Relaxed structures from a DFT study of (CH3)3CN adsorbed on Mo(110) precovered with 9.1 O per nm²

They can include metastable forms and reference structures, such as a clean host or a free molecule. Learned potentials proposed many of the starting structures, and made any amorphous part.

A slab (C4H9Mo100NO16), relaxed in rev-vdW-DF2 with the first 50 atoms held:
130
Lattice="13.6343 0 0 -4.5448 12.8545 0 0 0 25" pbc="T T F"
Mo 0 0 6
Mo 2.727 0 6
Mo 5.454 0 6
Mo 8.181 0 6
Mo 10.907 0 6
Mo -0.909 2.571 6
Mo 1.818 2.571 6
Mo 4.545 2.571 6
Mo 7.272 2.571 6
Mo 9.998 2.571 6
Mo -1.818 5.142 6
Mo 0.909 5.142 6
Mo 3.636 5.142 6
Mo 6.363 5.142 6
Mo 9.089 5.142 6
Mo -2.727 7.713 6
Mo 0 7.713 6
Mo 2.727 7.713 6
Mo 5.454 7.713 6
Mo 8.181 7.713 6
Mo -3.636 10.284 6
Mo -0.909 10.284 6
Mo 1.818 10.284 6
Mo 4.545 10.284 6
Mo 7.272 10.284 6
Mo 0.909 1.286 8.226
Mo 3.636 1.286 8.226
Mo 6.363 1.286 8.226
Mo 9.089 1.286 8.226
Mo 11.816 1.286 8.226
Mo 0 3.856 8.226
Mo 2.727 3.856 8.226
Mo 5.454 3.856 8.226
Mo 8.181 3.856 8.226
Mo 10.907 3.856 8.226
Mo -0.909 6.427 8.226
Mo 1.818 6.427 8.226
Mo 4.545 6.427 8.226
Mo 7.272 6.427 8.226
Mo 9.999 6.427 8.226
Mo -1.818 8.998 8.226
Mo 0.909 8.998 8.226
Mo 3.636 8.998 8.226
Mo 6.363 8.998 8.226
Mo 9.089 8.998 8.226
Mo -2.727 11.569 8.226
Mo 0 11.569 8.226
Mo 2.727 11.569 8.226
Mo 5.454 11.569 8.226
Mo 8.181 11.569 8.226
Mo 13.626 0.004 10.43
Mo 7.269 2.576 10.419
Mo 3.64 5.123 10.429
Mo 6.332 5.155 10.442
Mo 5.442 7.716 10.4
Mo 3.641 12.848 10.418
Mo 2.731 0.023 10.469
Mo 5.471 0.013 10.479
Mo 1.799 2.582 10.475
Mo 4.556 2.575 10.474
Mo 9.987 2.565 10.501
Mo 12.715 2.584 10.483
Mo 9.056 5.137 10.477
Mo 11.799 5.146 10.468
Mo 0.915 5.15 10.473
Mo -0.027 7.74 10.49
Mo 2.734 7.713 10.455
Mo 8.166 7.693 10.453
Mo 10.895 7.707 10.468
Mo -0.917 10.304 10.49
Mo 1.822 10.293 10.476
Mo 4.569 10.259 10.45
Mo 7.287 10.287 10.451
Mo 9.987 10.294 10.452
Mo 6.359 12.838 10.479
Mo 0.891 1.347 12.621
Mo 1.767 6.428 12.638
Mo -0.976 6.479 12.639
Mo 7.227 6.463 12.563
Mo 3.667 8.922 12.609
Mo 9.071 8.967 12.586
Mo 6.403 1.197 12.659
Mo 11.885 1.198 12.7
Mo 3.604 1.321 12.724
Mo 9.03 1.332 12.667
Mo 5.445 3.782 12.652
Mo 2.697 3.89 12.697
Mo 8.124 3.902 12.652
Mo 10.91 3.866 12.651
Mo 4.538 6.368 12.682
Mo 0.925 8.993 12.746
Mo 6.348 8.991 12.69
Mo -1.843 9.159 12.719
Mo 2.773 11.486 12.655
Mo -0.049 11.583 12.715
Mo 5.466 11.612 12.652
Mo 8.253 11.597 12.674
Mo -2.74 11.732 12.697
Mo -0.072 3.973 12.812
Mo 9.959 6.471 12.81
O 10.395 0.377 13.834
O 9.475 2.98 13.808
O 8.518 5.548 13.842
O 0.464 7.322 13.846
O 9.742 10.436 13.783
O 6.856 10.653 13.812
O 2.183 2.235 13.864
O 5.102 2.156 13.862
O 12.263 2.877 13.855
O 4.157 4.748 13.888
O 1.353 4.854 13.886
O -2.289 7.462 13.853
O 2.413 9.846 13.87
O -0.423 9.938 13.923
O 1.484 12.423 13.851
O -1.366 12.538 13.922
N 5.01 7.98 13.967
H 6.084 6.038 15.547
C 4.984 7.925 15.472
H 3.543 6.272 15.558
H 7.12 7.504 15.597
H 2.803 7.909 15.599
H 4.285 9.982 15.677
H 6.061 9.806 15.806
C 6.166 7.066 15.935
C 3.657 7.3 15.93
C 5.098 9.341 16.05
H 6.193 7.008 17.033
H 3.634 7.262 17.029
H 5.008 9.289 17.145

A slab (C4H9Mo100NO16), relaxed in rev-vdW-DF2 with the first 50 atoms held:
130
Lattice="13.6343 0 0 -4.5448 12.8545 0 0 0 25" pbc="T T F"
Mo 0 0 6
Mo 2.727 0 6
Mo 5.454 0 6
Mo 8.181 0 6
Mo 10.907 0 6
Mo -0.909 2.571 6
Mo 1.818 2.571 6
Mo 4.545 2.571 6
Mo 7.272 2.571 6
Mo 9.998 2.571 6
Mo -1.818 5.142 6
Mo 0.909 5.142 6
Mo 3.636 5.142 6
Mo 6.363 5.142 6
Mo 9.089 5.142 6
Mo -2.727 7.713 6
Mo 0 7.713 6
Mo 2.727 7.713 6
Mo 5.454 7.713 6
Mo 8.181 7.713 6
Mo -3.636 10.284 6
Mo -0.909 10.284 6
Mo 1.818 10.284 6
Mo 4.545 10.284 6
Mo 7.272 10.284 6
Mo 0.909 1.286 8.226
Mo 3.636 1.286 8.226
Mo 6.363 1.286 8.226
Mo 9.089 1.286 8.226
Mo 11.816 1.286 8.226
Mo 0 3.856 8.226
Mo 2.727 3.856 8.226
Mo 5.454 3.856 8.226
Mo 8.181 3.856 8.226
Mo 10.907 3.856 8.226
Mo -0.909 6.427 8.226
Mo 1.818 6.427 8.226
Mo 4.545 6.427 8.226
Mo 7.272 6.427 8.226
Mo 9.999 6.427 8.226
Mo -1.818 8.998 8.226
Mo 0.909 8.998 8.226
Mo 3.636 8.998 8.226
Mo 6.363 8.998 8.226
Mo 9.089 8.998 8.226
Mo -2.727 11.569 8.226
Mo 0 11.569 8.226
Mo 2.727 11.569 8.226
Mo 5.454 11.569 8.226
Mo 8.181 11.569 8.226
Mo 7.287 2.541 10.445
Mo 6.359 5.133 10.421
Mo 11.812 5.135 10.442
Mo 5.437 7.722 10.442
Mo -0.889 10.307 10.423
Mo 3.653 12.843 10.423
Mo 6.363 12.825 10.434
Mo 2.683 0.036 10.483
Mo 5.453 0.011 10.459
Mo 10.023 2.541 10.471
Mo 1.805 2.6 10.489
Mo 4.531 2.593 10.47
Mo 12.717 2.582 10.451
Mo 9.085 5.099 10.468
Mo 0.902 5.174 10.476
Mo 3.641 5.162 10.479
Mo -2.715 7.71 10.46
Mo -0.001 7.706 10.451
Mo 2.728 7.729 10.482
Mo 8.182 7.69 10.498
Mo 1.839 10.282 10.452
Mo 4.535 10.294 10.467
Mo 7.268 10.264 10.485
Mo 9.983 10.294 10.455
Mo 9.077 12.851 10.462
Mo 11.785 1.156 12.597
Mo 6.38 1.271 12.591
Mo 6.407 8.951 12.649
Mo -1.83 9.136 12.605
Mo 5.466 11.533 12.64
Mo -0.028 11.573 12.603
Mo 9.1 1.21 12.695
Mo 3.623 1.297 12.73
Mo 0.849 1.48 12.702
Mo 5.483 3.802 12.652
Mo 8.18 3.848 12.655
Mo 10.996 3.82 12.671
Mo 2.664 3.894 12.719
Mo -0.007 4.068 12.697
Mo 10.023 6.218 12.696
Mo 4.568 6.362 12.659
Mo 7.235 6.417 12.672
Mo -0.984 6.533 12.664
Mo 1.751 6.518 12.715
Mo 9.216 8.916 12.65
Mo 0.876 9.107 12.688
Mo -2.718 11.609 12.655
Mo 2.681 11.551 12.731
Mo 3.712 8.954 12.774
Mo 8.183 11.527 12.801
O 12.61 2.6 13.726
O 10.837 7.773 13.739
O 5.123 2.161 13.85
O 9.57 2.885 13.802
O 4.188 4.748 13.845
O 7.779 8.052 13.807
O -4.101 12.593 13.816
O 7.679 0.402 13.871
O 2.287 2.249 13.909
O 1.347 4.877 13.927
O 8.586 5.445 13.859
O 3.258 7.358 13.874
O 0.338 7.48 13.876
O 4.107 10.616 13.853
O 6.803 10.571 13.855
O -1.317 12.475 13.864
N 1.196 10.665 14.013
H -0.488 9.077 15.501
C 1.066 10.622 15.515
H -1.121 10.767 15.499
H 2.01 8.655 15.706
H 0.519 12.736 15.656
H 3.137 10.034 15.902
C -0.334 10.1 15.88
H 2.263 12.414 15.88
C 2.12 9.675 16.104
C 1.252 12.035 16.08
H -0.43 10.06 16.975
H 1.986 9.624 17.194
H 1.103 12.008 17.17

A slab (C4H9Mo100NO16), relaxed in rev-vdW-DF2 with the first 50 atoms held:
130
Lattice="13.6343 0 0 -4.5448 12.8545 0 0 0 25" pbc="T T F"
Mo 0 0 6
Mo 2.727 0 6
Mo 5.454 0 6
Mo 8.181 0 6
Mo 10.907 0 6
Mo -0.909 2.571 6
Mo 1.818 2.571 6
Mo 4.545 2.571 6
Mo 7.272 2.571 6
Mo 9.998 2.571 6
Mo -1.818 5.142 6
Mo 0.909 5.142 6
Mo 3.636 5.142 6
Mo 6.363 5.142 6
Mo 9.089 5.142 6
Mo -2.727 7.713 6
Mo 0 7.713 6
Mo 2.727 7.713 6
Mo 5.454 7.713 6
Mo 8.181 7.713 6
Mo -3.636 10.284 6
Mo -0.909 10.284 6
Mo 1.818 10.284 6
Mo 4.545 10.284 6
Mo 7.272 10.284 6
Mo 0.909 1.286 8.226
Mo 3.636 1.286 8.226
Mo 6.363 1.286 8.226
Mo 9.089 1.286 8.226
Mo 11.816 1.286 8.226
Mo 0 3.856 8.226
Mo 2.727 3.856 8.226
Mo 5.454 3.856 8.226
Mo 8.181 3.856 8.226
Mo 10.907 3.856 8.226
Mo -0.909 6.427 8.226
Mo 1.818 6.427 8.226
Mo 4.545 6.427 8.226
Mo 7.272 6.427 8.226
Mo 9.999 6.427 8.226
Mo -1.818 8.998 8.226
Mo 0.909 8.998 8.226
Mo 3.636 8.998 8.226
Mo 6.363 8.998 8.226
Mo 9.089 8.998 8.226
Mo -2.727 11.569 8.226
Mo 0 11.569 8.226
Mo 2.727 11.569 8.226
Mo 5.454 11.569 8.226
Mo 8.181 11.569 8.226
Mo 12.717 2.547 10.437
Mo 7.259 2.585 10.437
Mo 9.989 2.558 10.445
Mo 9.112 5.117 10.446
Mo 0.898 5.151 10.447
Mo -0.003 7.716 10.434
Mo 8.183 7.709 10.416
Mo 4.56 10.282 10.449
Mo 7.254 10.296 10.442
Mo 3.656 12.845 10.43
Mo 2.717 0.005 10.465
Mo 5.473 0.02 10.469
Mo 10.885 0.004 10.457
Mo 1.806 2.566 10.465
Mo 4.515 2.599 10.486
Mo -1.797 5.128 10.461
Mo 3.626 5.162 10.489
Mo 6.357 5.161 10.47
Mo 2.728 7.736 10.461
Mo 5.467 7.726 10.474
Mo 10.908 7.685 10.478
Mo -0.91 10.296 10.479
Mo 1.814 10.303 10.487
Mo 9.992 10.27 10.501
Mo 9.068 12.848 10.479
Mo 3.577 1.331 12.639
Mo 11.814 1.28 12.637
Mo -0.039 3.758 12.588
Mo 8.185 3.844 12.601
Mo 7.31 6.378 12.648
Mo 0.876 9.044 12.645
Mo 2.715 11.593 12.647
Mo 8.196 11.552 12.634
Mo 6.371 1.266 12.655
Mo 9.063 1.328 12.656
Mo 5.444 3.839 12.736
Mo 10.911 3.834 12.706
Mo 2.674 4.023 12.711
Mo -0.824 6.419 12.672
Mo 4.487 6.442 12.709
Mo 10.008 6.462 12.655
Mo 1.804 6.602 12.682
Mo -1.749 8.878 12.69
Mo 6.392 8.936 12.655
Mo 3.607 9.025 12.698
Mo 9.045 9.007 12.671
Mo -2.69 11.544 12.654
Mo 0.873 1.277 12.801
Mo 5.42 11.54 12.758
Mo -0.065 11.702 12.779
O 0.76 5.192 13.744
O 10.397 0.313 13.819
O 5.029 2.161 13.842
O 2.248 2.311 13.836
O 6.909 4.738 13.847
O 11.401 5.503 13.825
O 6.018 7.316 13.842
O 10.419 8.067 13.843
O 2.203 9.974 13.83
O -1.307 10.542 13.839
O 9.522 10.641 13.813
O 13.117 0.322 13.863
O 4.106 4.798 13.912
O 3.173 7.407 13.919
O 5.067 9.912 13.866
O 1.381 12.522 13.868
N 9.482 2.987 13.958
C 9.496 2.954 15.466
H 8.636 0.942 15.607
H 7.426 2.267 15.595
H 11.657 3.235 15.613
H 11.148 1.515 15.65
H 8.177 4.686 15.718
H 9.923 5.092 15.668
C 8.425 1.967 15.948
C 10.885 2.532 15.968
C 9.182 4.356 16.011
H 8.401 1.955 17.049
H 10.899 2.559 17.068
H 9.225 4.325 17.11

A slab (C4H9Mo100NO16), relaxed in rev-vdW-DF2 with the first 50 atoms held:
130
Lattice="13.6343 0 0 -4.5448 12.8545 0 0 0 25" pbc="T T F"
Mo 0 0 6
Mo 2.727 0 6
Mo 5.454 0 6
Mo 8.181 0 6
Mo 10.907 0 6
Mo -0.909 2.571 6
Mo 1.818 2.571 6
Mo 4.545 2.571 6
Mo 7.272 2.571 6
Mo 9.998 2.571 6
Mo -1.818 5.142 6
Mo 0.909 5.142 6
Mo 3.636 5.142 6
Mo 6.363 5.142 6
Mo 9.089 5.142 6
Mo -2.727 7.713 6
Mo 0 7.713 6
Mo 2.727 7.713 6
Mo 5.454 7.713 6
Mo 8.181 7.713 6
Mo -3.636 10.284 6
Mo -0.909 10.284 6
Mo 1.818 10.284 6
Mo 4.545 10.284 6
Mo 7.272 10.284 6
Mo 0.909 1.286 8.226
Mo 3.636 1.286 8.226
Mo 6.363 1.286 8.226
Mo 9.089 1.286 8.226
Mo 11.816 1.286 8.226
Mo 0 3.856 8.226
Mo 2.727 3.856 8.226
Mo 5.454 3.856 8.226
Mo 8.181 3.856 8.226
Mo 10.907 3.856 8.226
Mo -0.909 6.427 8.226
Mo 1.818 6.427 8.226
Mo 4.545 6.427 8.226
Mo 7.272 6.427 8.226
Mo 9.999 6.427 8.226
Mo -1.818 8.998 8.226
Mo 0.909 8.998 8.226
Mo 3.636 8.998 8.226
Mo 6.363 8.998 8.226
Mo 9.089 8.998 8.226
Mo -2.727 11.569 8.226
Mo 0 11.569 8.226
Mo 2.727 11.569 8.226
Mo 5.454 11.569 8.226
Mo 8.181 11.569 8.226
Mo 5.44 0.007 10.448
Mo 12.722 2.551 10.407
Mo 9.106 5.142 10.448
Mo 11.793 5.151 10.432
Mo 2.72 7.728 10.447
Mo 8.189 7.707 10.434
Mo -0.909 10.255 10.441
Mo 1.813 10.282 10.438
Mo 4.544 10.332 10.442
Mo 7.265 10.306 10.442
Mo 9.998 10.264 10.439
Mo 8.166 0.02 10.495
Mo 10.907 0.028 10.463
Mo 1.806 2.543 10.479
Mo 4.536 2.584 10.456
Mo 7.282 2.586 10.453
Mo 10.014 2.58 10.475
Mo 0.883 5.095 10.458
Mo 3.625 5.144 10.498
Mo 6.352 5.167 10.495
Mo 0.001 7.701 10.508
Mo 5.437 7.746 10.502
Mo 10.887 7.72 10.458
Mo -4.53 12.828 10.451
Mo -1.802 12.841 10.469
Mo 3.74 1.242 12.644
Mo 10.94 3.796 12.648
Mo -0.025 3.872 12.636
Mo -0.937 6.387 12.642
Mo 1.793 6.42 12.648
Mo 7.226 6.445 12.64
Mo -1.802 8.982 12.641
Mo 9.043 9.005 12.64
Mo 0.018 11.427 12.604
Mo 8.191 11.563 12.587
Mo 11.87 1.244 12.652
Mo 0.92 1.325 12.66
Mo 9.059 1.311 12.719
Mo 6.36 1.475 12.682
Mo 5.429 3.927 12.671
Mo 8.163 3.888 12.69
Mo 6.336 8.964 12.658
Mo 3.556 9.159 12.665
Mo -2.698 11.549 12.702
Mo 5.445 11.549 12.715
Mo 2.676 11.671 12.66
Mo 2.781 3.825 12.787
Mo 9.964 6.401 12.77
Mo 4.36 6.551 12.792
Mo 0.912 8.992 12.755
O 5.284 0.076 13.733
O 2.298 0.356 13.809
O 10.573 2.179 13.846
O 1.349 2.94 13.85
O 6.828 4.838 13.845
O 0.391 5.473 13.832
O 5.931 7.364 13.85
O -0.512 8.035 13.848
O 10.404 8.071 13.814
O 9.491 10.651 13.817
O 6.928 12.443 13.833
O 7.734 2.264 13.918
O 4.109 4.821 13.921
O 9.631 4.78 13.871
O 5.015 9.91 13.88
O 4.056 12.482 13.87
N 2.794 7.709 13.983
H 1.15 9.337 15.433
C 2.731 7.815 15.506
H 2.817 10.005 15.535
H 0.79 6.826 15.744
H 2.192 5.718 15.792
H 4.809 8.459 15.767
H 4.566 6.694 15.913
C 2.156 9.19 15.868
C 1.83 6.717 16.076
C 4.127 7.679 16.124
H 2.045 9.268 16.96
H 1.851 6.781 17.174
H 4.028 7.779 17.216
